Relaxed structures: WGe2 on CdS(0001)

The contact is strained to fit the semiconductor's face, in one or more orientations, and the learned potential PET-MAD chose the terminations. DFT then relaxed each cell, with the semiconductor's middle held.

A periodic cell with two interfaces (Cd28Ge36S32W19), relaxed in r2SCAN:
115
Lattice="8.3407 0 0 -4.1703 7.2232 0 2.1789 2.6103 39.6045" pbc="T T T"
S 0 2.408 1.277
S 4.17 2.408 1.277
S -2.085 6.019 1.277
S 2.085 6.019 1.277
Cd 2.085 3.612 2.111
Cd 6.255 3.612 2.111
Cd 0 7.223 2.111
Cd 4.17 7.223 2.111
S 2.085 3.612 4.666
S 6.255 3.612 4.666
S 0 7.223 4.666
S 4.17 7.223 4.666
Cd 0 2.408 5.5
Cd 4.17 2.408 5.5
Cd -2.085 6.019 5.5
Cd 2.085 6.019 5.5
S 4.124 2.191 8.042
S 2.418 5.809 7.977
S -1.891 6.159 8.046
S -0.121 2.427 8.13
Cd 6.056 3.732 8.338
Cd 2.103 3.471 9.012
Cd 0.422 7.012 9.033
Cd 4.316 7.188 9.062
S 1.54 1.474 10.849
S 5.782 3.746 10.943
S 0.713 4.9 11.005
S 2.376 7.657 10.999
W 7.823 2.703 11.305
Ge 4.399 1.446 13.137
Ge 2.962 3.825 13.12
W 1.604 6.237 13.123
Ge -1.272 6.315 13.146
Ge 4.465 6.201 13.168
Ge 7.179 1.317 13.327
W 1.568 1.39 13.268
W 5.804 3.903 13.293
Ge 0.203 3.957 13.353
Ge 2.98 1.432 15.483
W 5.787 1.444 15.522
W 1.591 3.831 15.534
Ge 4.381 3.844 15.487
Ge 2.956 6.219 15.476
Ge 0.245 6.281 15.47
Ge 8.597 1.427 15.566
Ge 7.118 3.845 15.578
W 5.768 6.247 15.557
W 1.598 6.253 17.837
W 1.616 1.44 17.861
Ge 4.423 1.433 17.866
Ge 7.105 1.424 17.866
Ge 0.267 3.849 17.87
Ge 2.953 3.838 17.876
W 5.759 3.823 17.858
Ge -1.22 6.249 17.864
Ge 4.426 6.244 17.86
Ge 2.964 1.434 20.204
W 5.773 1.429 20.197
Ge 8.585 1.43 20.184
Ge 4.425 3.844 20.212
Ge 7.124 3.837 20.192
W 1.603 3.853 20.178
Ge 0.255 6.246 20.196
Ge 2.952 6.249 20.187
W 5.768 6.239 20.167
W -2.541 8.658 22.416
W 5.797 3.845 22.484
Ge -1.22 6.25 22.545
W 1.616 6.249 22.47
Ge 0.228 3.811 22.571
Ge 2.962 3.84 22.554
Ge 4.396 6.28 22.565
Ge 0.224 8.656 22.582
Ge 2.995 8.665 22.584
Ge 4.396 3.754 24.836
W 1.598 3.985 24.781
W 5.774 6.118 24.774
Ge 2.905 6.225 24.84
Ge 0.204 6.315 24.787
W 1.506 8.671 24.814
Ge 7.143 3.839 24.877
Ge -1.945 8.667 24.992
Ge 3.986 8.493 25.551
S 0.581 8.623 27.226
S 1.925 4.619 27.308
S 6.157 5.524 27.292
S 4.139 8.62 27.871
Cd 2.417 2.229 28.06
Cd 6.386 3.106 28.206
Cd 3.843 6.077 28.239
Cd 0.138 6.274 28.175
S 2.229 2.513 30.666
S 6.353 2.708 30.75
S 0.106 6.217 30.717
S 4.164 6.186 30.772
Cd 4.252 8.638 31.513
Cd 2.126 4.894 31.562
Cd 6.313 5.101 31.571
Cd 0.15 8.634 31.564
S 2.179 5.018 34.104
S 6.349 5.018 34.104
S 0.094 8.63 34.104
S 4.264 8.63 34.104
Cd 2.179 2.61 34.939
Cd 6.349 2.61 34.939
Cd 0.094 6.222 34.939
Cd 4.264 6.222 34.939
S 2.179 2.61 37.493
S 6.349 2.61 37.493
S 0.094 6.222 37.493
S 4.264 6.222 37.493
Cd 2.179 5.018 38.327
Cd 6.349 5.018 38.327
Cd 0.094 8.63 38.327
Cd 4.264 8.63 38.327
